Relaxed structures: Fdd2 PtF4(100) on P-6m2 GaSe(0001)

3 cells of PtF4(100) on 7 of GaSe(0001), with [013] along [5-4-10]; the film is strained by +3.8% and +3.7% in the plane and −3.6% along its normal. The learned potential PET-MAD placed the film on the substrate, for up to three pairs of terminations. DFT then relaxed up to 6 Å on each side of the interface, with the rest of the substrate held and the rest of the film rigid, and the same atoms of each slab alone.

The interface (96 F, 56 Ga, 24 Pt and 56 Se atoms), relaxed in r2SCAN+rVV10:
232
Lattice="-1.8799 9.7683 0 -7.5196 -6.5122 0 0 0 64" pbc="T T F"
Se -7.521 -2.168 7.335
Se -3.761 -2.167 7.335
Se -5.641 1.089 7.335
Se -1.881 1.089 7.335
Se -7.521 4.345 7.335
Se -3.761 4.345 7.335
Se -1.881 7.601 7.335
Ga -5.642 -3.253 8.497
Ga -7.522 0.003 8.497
Ga -3.762 0.003 8.497
Ga -0.002 0.003 8.497
Ga -5.642 3.259 8.497
Ga -1.882 3.259 8.497
Ga -3.762 6.515 8.497
Ga -5.639 -3.256 10.938
Ga -7.519 0 10.938
Ga -3.759 0 10.938
Ga -9.399 3.256 10.938
Ga -5.639 3.256 10.938
Ga -1.879 3.256 10.938
Ga -3.759 6.512 10.938
Se -7.52 -2.171 12.099
Se -3.76 -2.171 12.099
Se -5.64 1.085 12.099
Se -1.88 1.085 12.099
Se -7.52 4.341 12.099
Se -3.76 4.341 12.099
Se -1.88 7.597 12.099
Se -5.64 -3.256 15.366
Se -7.52 0 15.366
Se -3.76 0 15.366
Se 0 0 15.366
Se -5.64 3.256 15.366
Se -1.88 3.256 15.366
Se -3.76 6.512 15.366
Ga -7.52 -4.341 16.523
Ga -5.64 -1.085 16.523
Ga -1.88 -1.085 16.523
Ga -7.52 2.171 16.523
Ga -3.76 2.171 16.523
Ga -5.64 5.427 16.523
Ga -1.88 5.427 16.523
Ga -7.52 -4.341 18.954
Ga -5.64 -1.085 18.954
Ga -1.88 -1.085 18.954
Ga -7.52 2.171 18.954
Ga -3.76 2.171 18.954
Ga -5.64 5.427 18.954
Ga -1.88 5.427 18.954
Se -5.64 -3.256 20.111
Se -7.52 0 20.111
Se -3.76 0 20.111
Se 0 0 20.111
Se -5.64 3.256 20.111
Se -1.88 3.256 20.111
Se -3.76 6.512 20.111
Se -7.52 -2.171 23.378
Se -3.76 -2.171 23.378
Se -5.64 1.085 23.378
Se -1.88 1.085 23.378
Se -7.52 4.341 23.378
Se -3.76 4.341 23.378
Se -1.88 7.597 23.378
Ga -5.64 -3.256 24.537
Ga -7.52 0 24.537
Ga -3.76 0 24.537
Ga 0 0 24.537
Ga -5.64 3.256 24.537
Ga -1.88 3.256 24.537
Ga -3.76 6.512 24.537
Ga -5.64 -3.256 26.968
Ga -7.52 0 26.968
Ga -3.76 0 26.968
Ga 0 0 26.968
Ga -5.64 3.256 26.968
Ga -1.88 3.256 26.968
Ga -3.76 6.512 26.968
Se -7.52 -2.171 28.127
Se -3.76 -2.171 28.127
Se -5.64 1.085 28.127
Se -1.88 1.085 28.127
Se -7.52 4.341 28.127
Se -3.76 4.341 28.127
Se -1.88 7.597 28.127
Se -5.64 -3.256 31.393
Se -7.52 0 31.393
Se -3.76 0 31.393
Se 0 0 31.393
Se -5.64 3.256 31.393
Se -1.88 3.256 31.393
Se -3.76 6.512 31.393
Ga -5.643 -1.081 32.535
Ga -1.875 -1.083 32.542
Ga -5.641 5.424 32.513
Ga -7.526 -4.343 32.574
Ga -7.523 2.17 32.564
Ga -3.753 2.177 32.56
Ga -1.874 5.421 32.572
Ga -5.64 5.416 34.93
Ga -7.528 -4.346 35.023
Ga -5.646 -1.062 34.964
Ga -1.859 -1.081 34.974
Ga -7.526 2.168 35.01
Ga -3.741 2.194 35.003
Ga -1.861 5.417 35.02
Se -5.603 -3.24 36.041
Se -3.75 -0.004 36.049
Se -3.79 6.504 36.045
Se -7.502 0.001 36.14
Se -5.635 3.276 36.087
Se -1.882 9.76 36.143
Se -1.872 3.256 36.166
F -4.445 1.872 38.338
F -2.318 7.343 38.302
F -7.024 -3.718 38.383
F -7.019 4.07 38.571
F -3.361 4.817 38.684
F -5.433 -0.597 38.803
F -2.766 -0.196 38.939
F -8.251 -1.208 39.047
F -0.201 0.415 39.314
Pt -6.368 -4.862 39.737
Pt -4.288 0.586 39.72
Pt -2.338 6.049 39.683
F -4.936 -3.442 40.179
F -4.098 6.956 40.256
F -5.965 1.556 40.444
F -3.061 2.06 40.512
F -8.868 1.075 40.606
F -7.642 -3.724 40.819
F -7.526 3.657 41.132
F -2.378 4.659 41.135
F -4.174 -0.793 41.161
Pt -3.692 -2.691 41.623
Pt -7.433 1.751 41.776
Pt -1.812 2.855 41.835
F -5.179 5.338 42.237
F -7.185 0.019 42.48
F -1.41 1.179 42.6
F -5.19 -2.284 42.933
F -2.397 -1.69 42.892
F -6.131 2.742 42.949
F -6.185 -4.731 43.011
F -8.088 -2.642 43.04
F -4.32 0.715 42.982
F -8.938 2.175 43.02
F -3.393 3.253 42.969
F -2.426 6.128 43.005
Pt -6.533 -3.252 44.103
Pt -4.653 2.175 44.103
Pt -2.773 7.602 44.103
F -7.793 -4.133 45.194
F -4.973 -3.721 45.247
F -6.856 -1.556 45.186
F -4.021 -0.875 45.235
F -1.216 -0.47 45.186
F -8.733 0.62 45.247
F -5.913 1.294 45.194
F -3.093 1.706 45.247
F -7.781 3.466 45.235
F -4.976 3.871 45.186
F -2.141 4.552 45.235
F -4.034 6.72 45.194
Pt -8.411 -1.076 46.332
Pt -2.771 0.009 46.332
Pt -6.531 4.351 46.332
F -8.137 -2.584 47.43
F -2.498 -1.499 47.43
F -7.078 0.055 47.406
F -1.438 1.14 47.406
F -6.258 2.843 47.43
F -5.198 5.482 47.406
F -6.137 -4.829 47.484
F -5.311 -2.046 47.455
F -4.257 0.598 47.484
F -9.071 2.295 47.455
F -3.431 3.381 47.455
F -2.377 6.024 47.484
Pt -7.473 -5.965 48.555
Pt -5.593 -0.538 48.555
Pt -3.713 4.888 48.555
F -7.796 -4.269 49.638
F -6.853 -1.42 49.645
F -1.214 -0.335 49.645
F -5.916 1.158 49.638
F -4.973 4.007 49.645
F -4.036 6.585 49.638
F -4.961 -3.589 49.687
F -4.033 -1.008 49.698
F -8.721 0.753 49.687
F -3.081 1.838 49.687
F -7.793 3.334 49.698
F -2.153 4.419 49.698
Pt -3.711 -2.704 50.784
Pt -7.471 1.638 50.784
Pt -1.832 2.723 50.784
F -8.032 -2.693 51.895
F -5.203 -2.119 51.925
F -2.392 -1.608 51.895
F -7.148 0.139 51.867
F -1.508 1.225 51.867
F -8.962 2.223 51.925
F -6.152 2.734 51.895
F -3.323 3.308 51.925
F -5.268 5.566 51.867
F -6.209 -4.79 52.042
F -4.329 0.636 52.042
F -2.449 6.063 52.042
Pt -6.517 -3.224 53.042
Pt -4.637 2.203 53.042
Pt -2.757 7.63 53.042
F -6.748 -1.464 54.021
F -1.109 -0.379 54.021
F -4.868 3.963 54.021
F -7.713 -4.136 54.18
F -4.955 -3.586 54.192
F -8.715 0.756 54.192
F -5.833 1.291 54.18
F -3.075 1.841 54.192
F -3.954 6.718 54.18
F -3.753 -0.783 54.415
F -7.513 3.559 54.415
F -1.874 4.644 54.415
Pt -8.139 -0.838 55.337
Pt -2.5 0.247 55.337
Pt -6.26 4.589 55.337
F -7.481 -2.131 56.507
F -1.841 -1.045 56.507
F -5.601 3.296 56.507
F -5.531 -4.525 56.659
F -3.651 0.901 56.659
F -1.771 6.328 56.659

The strained slab of Fdd2 PtF4(100) alone (96 F and 24 Pt atoms), relaxed in r2SCAN+rVV10:
120
Lattice="-1.8799 9.7683 0 -7.5196 -6.5122 0 0 0 32" pbc="T T F"
F -6.347 -3.487 6.917
F -4.467 1.939 6.915
F -2.588 7.364 6.914
F -7.254 -6.046 7.316
F -5.379 -0.618 7.317
F -3.495 4.808 7.314
F -8.351 -1.082 7.696
F -2.71 -0.001 7.694
F -6.471 4.345 7.697
Pt -4.368 0.634 8.248
Pt -2.491 6.062 8.249
Pt -6.25 -4.791 8.251
F -6.241 1.466 8.784
F -0.604 2.555 8.781
F -4.362 6.891 8.788
F -5.335 -3.243 9.281
F -3.457 2.186 9.278
F -1.575 7.611 9.278
F -4.309 -0.78 9.71
F -8.07 3.563 9.713
F -2.433 4.646 9.711
Pt -7.516 1.726 10.249
Pt -1.879 2.81 10.249
Pt -3.758 -2.616 10.252
F -7.072 0.012 10.923
F -1.436 1.096 10.922
F -5.196 5.437 10.922
F -7.965 -2.729 11.321
F -2.325 -1.64 11.322
F -6.082 2.703 11.32
F -6.148 -4.715 11.528
F -4.27 0.712 11.528
F -2.388 6.14 11.527
F -5.107 -2.176 11.641
F -8.867 2.163 11.637
F -3.229 3.253 11.636
Pt -6.538 -3.236 12.598
Pt -4.658 2.191 12.598
Pt -2.778 7.617 12.598
F -7.798 -4.118 13.689
F -4.978 -3.706 13.742
F -6.86 -1.54 13.681
F -4.025 -0.86 13.731
F -1.22 -0.455 13.681
F -8.738 0.636 13.742
F -5.918 1.309 13.689
F -3.098 1.721 13.742
F -7.785 3.482 13.731
F -4.98 3.887 13.681
F -2.146 4.567 13.731
F -4.038 6.736 13.689
Pt -8.416 -1.06 14.827
Pt -2.776 0.025 14.827
Pt -6.536 4.367 14.827
F -8.142 -2.568 15.925
F -2.502 -1.483 15.925
F -7.082 0.07 15.901
F -1.443 1.156 15.901
F -6.262 2.858 15.925
F -5.203 5.497 15.901
F -6.142 -4.814 15.979
F -5.315 -2.03 15.95
F -4.262 0.613 15.979
F -9.075 2.311 15.95
F -3.436 3.396 15.95
F -2.382 6.04 15.979
Pt -7.478 -5.949 17.05
Pt -5.598 -0.523 17.05
Pt -3.718 4.904 17.05
F -7.8 -4.253 18.133
F -6.858 -1.404 18.141
F -1.218 -0.319 18.141
F -5.92 1.173 18.133
F -4.978 4.023 18.141
F -4.04 6.6 18.133
F -4.965 -3.573 18.182
F -4.038 -0.992 18.194
F -8.725 0.768 18.182
F -3.086 1.854 18.182
F -7.797 3.349 18.194
F -2.158 4.435 18.194
Pt -3.716 -2.688 19.279
Pt -7.476 1.653 19.279
Pt -1.836 2.738 19.279
F -8.036 -2.678 20.39
F -5.207 -2.103 20.42
F -2.397 -1.592 20.39
F -7.152 0.155 20.362
F -1.513 1.24 20.362
F -8.967 2.238 20.42
F -6.156 2.749 20.39
F -3.327 3.324 20.42
F -5.272 5.582 20.362
F -6.213 -4.775 20.537
F -4.333 0.652 20.537
F -2.453 6.079 20.537
Pt -6.521 -3.209 21.538
Pt -4.641 2.218 21.538
Pt -2.761 7.645 21.538
F -6.753 -1.448 22.516
F -1.113 -0.363 22.516
F -4.873 3.978 22.516
F -7.718 -4.12 22.675
F -4.96 -3.57 22.688
F -8.72 0.771 22.688
F -5.838 1.307 22.675
F -3.08 1.857 22.688
F -3.958 6.734 22.675
F -3.758 -0.767 22.91
F -7.518 3.574 22.91
F -1.878 4.66 22.91
Pt -8.144 -0.822 23.832
Pt -2.504 0.263 23.832
Pt -6.264 4.604 23.832
F -7.486 -2.115 25.003
F -1.846 -1.03 25.003
F -5.606 3.312 25.003
F -5.535 -4.51 25.154
F -3.655 0.917 25.154
F -1.776 6.344 25.154

The interface (96 F, 56 Ga, 24 Pt and 56 Se atoms), relaxed in r2SCAN+rVV10:
232
Lattice="-1.8799 9.7683 0 -7.5196 -6.5122 0 0 0 64" pbc="T T F"
Se -5.641 -3.253 7.335
Se -7.521 0.003 7.335
Se -3.761 0.003 7.335
Se -0.001 0.003 7.335
Se -5.641 3.259 7.335
Se -1.881 3.259 7.335
Se -3.761 6.515 7.335
Ga -7.522 -4.339 8.496
Ga -5.642 -1.083 8.496
Ga -1.882 -1.083 8.496
Ga -7.522 2.173 8.496
Ga -3.762 2.173 8.496
Ga -5.642 5.429 8.496
Ga -1.882 5.429 8.496
Ga -7.519 -4.342 10.937
Ga -5.639 -1.085 10.937
Ga -1.879 -1.086 10.937
Ga -7.519 2.171 10.937
Ga -3.759 2.171 10.937
Ga -5.639 5.427 10.937
Ga -1.879 5.427 10.937
Se -5.64 -3.256 12.098
Se -7.52 0 12.098
Se -3.76 0 12.098
Se 0 0 12.098
Se -5.64 3.256 12.098
Se -1.88 3.256 12.098
Se -3.76 6.512 12.098
Se -7.52 -2.171 15.365
Se -3.76 -2.171 15.365
Se -5.64 1.085 15.365
Se -1.88 1.085 15.365
Se -7.52 4.341 15.365
Se -3.76 4.341 15.365
Se -1.88 7.597 15.365
Ga -5.64 -3.256 16.523
Ga -7.52 0 16.523
Ga -3.76 0 16.523
Ga 0 0 16.523
Ga -5.64 3.256 16.523
Ga -1.88 3.256 16.523
Ga -3.76 6.512 16.523
Ga -5.64 -3.256 18.955
Ga -7.52 0 18.955
Ga -3.76 0 18.955
Ga 0 0 18.955
Ga -5.64 3.256 18.955
Ga -1.88 3.256 18.955
Ga -3.76 6.512 18.955
Se -7.52 -2.171 20.113
Se -3.76 -2.171 20.113
Se -5.64 1.085 20.113
Se -1.88 1.085 20.113
Se -7.52 4.341 20.113
Se -3.76 4.341 20.113
Se -1.88 7.597 20.113
Se -5.64 -3.256 23.38
Se -7.52 0 23.38
Se -3.76 0 23.38
Se 0 0 23.38
Se -5.64 3.256 23.38
Se -1.88 3.256 23.38
Se -3.76 6.512 23.38
Ga -7.52 -4.341 24.537
Ga -5.64 -1.085 24.537
Ga -1.88 -1.085 24.537
Ga -7.52 2.171 24.537
Ga -3.76 2.171 24.537
Ga -5.64 5.427 24.537
Ga -1.88 5.427 24.537
Ga -7.52 -4.341 26.969
Ga -5.64 -1.085 26.969
Ga -1.88 -1.085 26.969
Ga -7.52 2.171 26.969
Ga -3.76 2.171 26.969
Ga -5.64 5.427 26.969
Ga -1.88 5.427 26.969
Se -5.64 -3.256 28.126
Se -7.52 0 28.126
Se -3.76 0 28.126
Se 0 0 28.126
Se -5.64 3.256 28.126
Se -1.88 3.256 28.126
Se -3.76 6.512 28.126
Se -7.52 -2.171 31.393
Se -3.76 -2.171 31.393
Se -5.64 1.085 31.393
Se -1.88 1.085 31.393
Se -7.52 4.341 31.393
Se -3.76 4.341 31.393
Se -1.88 7.597 31.393
Ga -7.514 0.001 32.541
Ga -1.881 3.253 32.516
Ga -3.763 6.516 32.533
Ga -7.513 -6.506 32.558
Ga -5.635 -3.262 32.572
Ga -3.763 -0.001 32.563
Ga -5.645 3.254 32.572
Ga -1.879 3.242 34.934
Ga -7.498 -6.493 35
Ga -5.622 -3.27 35.022
Ga -7.494 -0.002 34.973
Ga -3.761 -0.004 35.01
Ga -5.645 3.249 35.023
Ga -3.765 6.533 34.96
Se -3.723 4.359 36.042
Se -1.868 7.589 36.042
Se -7.549 -2.183 36.051
Se -3.74 -2.173 36.138
Se -5.638 1.074 36.143
Se -1.869 1.099 36.091
Se -7.51 4.337 36.169
F -6.033 -1.412 38.301
F -0.651 -0.349 38.339
F -5.104 3.801 38.392
F -3.221 1.818 38.576
F -7.092 -3.933 38.684
F -3.52 6.941 38.808
F -8.373 0.821 38.911
F -4.455 -3.464 39.03
F -5.793 1.424 39.336
Pt -6.054 -2.71 39.68
Pt -4.439 2.663 39.745
Pt -2.363 8.121 39.709
F -3.002 4.087 40.17
F -7.803 -1.791 40.265
F -2.136 -0.663 40.459
F -8.625 3.062 40.491
F -5.05 -1.179 40.595
F -5.71 3.807 40.823
F -6.096 -4.102 41.128
F -3.709 1.418 41.137
F -2.233 6.741 41.15
Pt -1.765 4.84 41.621
Pt -3.624 -0.489 41.774
Pt -7.402 3.866 41.832
F -1.378 3.102 42.24
F -3.376 -2.222 42.476
F -7.005 2.19 42.599
F -7.991 -0.674 42.896
F -3.266 5.249 42.927
F -7.11 -5.503 42.956
F -6.149 -2.626 43.004
F -5.137 -0.071 43.008
F -2.332 0.496 42.956
F -4.261 2.793 43.015
F -6.169 4.886 43.045
F -2.392 8.245 42.977
Pt -6.488 -1.151 44.102
Pt -0.848 -0.066 44.102
Pt -4.608 4.275 44.102
F -5.856 -4.202 45.234
F -7.748 -2.033 45.193
F -4.928 -1.621 45.245
F -2.108 -0.948 45.193
F -6.81 0.545 45.184
F -3.976 1.225 45.234
F -1.171 1.63 45.184
F -8.688 2.721 45.245
F -5.868 3.394 45.193
F -3.048 3.806 45.245
F -4.93 5.971 45.184
F -2.096 6.652 45.234
Pt -4.606 -3.317 46.331
Pt -8.366 1.024 46.331
Pt -2.726 2.11 46.331
F -3.273 -2.186 47.405
F -8.092 -0.484 47.429
F -2.453 0.602 47.429
F -7.033 2.155 47.405
F -1.393 3.24 47.405
F -6.212 4.943 47.429
F -7.146 -5.372 47.453
F -6.092 -2.729 47.483
F -5.266 0.054 47.453
F -4.212 2.698 47.483
F -3.386 5.481 47.453
F -2.332 8.125 47.483
Pt -7.428 -3.865 48.553
Pt -5.548 1.562 48.553
Pt -3.668 6.989 48.553
F -7.75 -2.169 49.636
F -2.111 -1.083 49.636
F -6.808 0.68 49.644
F -1.168 1.766 49.644
F -5.87 3.258 49.636
F -4.928 6.107 49.644
F -5.868 -4.334 49.697
F -4.916 -1.488 49.686
F -3.988 1.093 49.697
F -8.675 2.853 49.686
F -3.036 3.939 49.686
F -2.108 6.519 49.697
Pt -3.666 -0.604 50.782
Pt -7.426 3.738 50.782
Pt -1.786 4.823 50.782
F -7.037 -5.445 51.923
F -3.343 -2.102 51.865
F -7.986 -0.593 51.894
F -5.157 -0.018 51.923
F -2.347 0.492 51.894
F -7.103 2.24 51.865
F -1.463 3.325 51.865
F -6.106 4.834 51.894
F -3.277 5.408 51.923
F -6.163 -2.69 52.04
F -4.284 2.737 52.04
F -2.404 8.164 52.04
Pt -6.471 -1.124 53.041
Pt -0.831 -0.039 53.041
Pt -4.591 4.303 53.041
F -6.703 0.636 54.02
F -1.063 1.722 54.02
F -4.823 6.063 54.02
F -7.668 -2.035 54.179
F -4.91 -1.485 54.191
F -2.028 -0.95 54.179
F -8.67 2.856 54.191
F -5.788 3.392 54.179
F -3.03 3.942 54.191
F -5.588 -4.109 54.413
F -3.708 1.318 54.413
F -1.828 6.745 54.413
Pt -4.334 -3.079 55.335
Pt -8.094 1.262 55.335
Pt -2.454 2.348 55.335
F -7.436 -0.03 56.506
F -1.796 1.055 56.506
F -5.556 5.396 56.506
F -5.486 -2.425 56.657
F -3.606 3.002 56.657
F -1.726 8.429 56.657
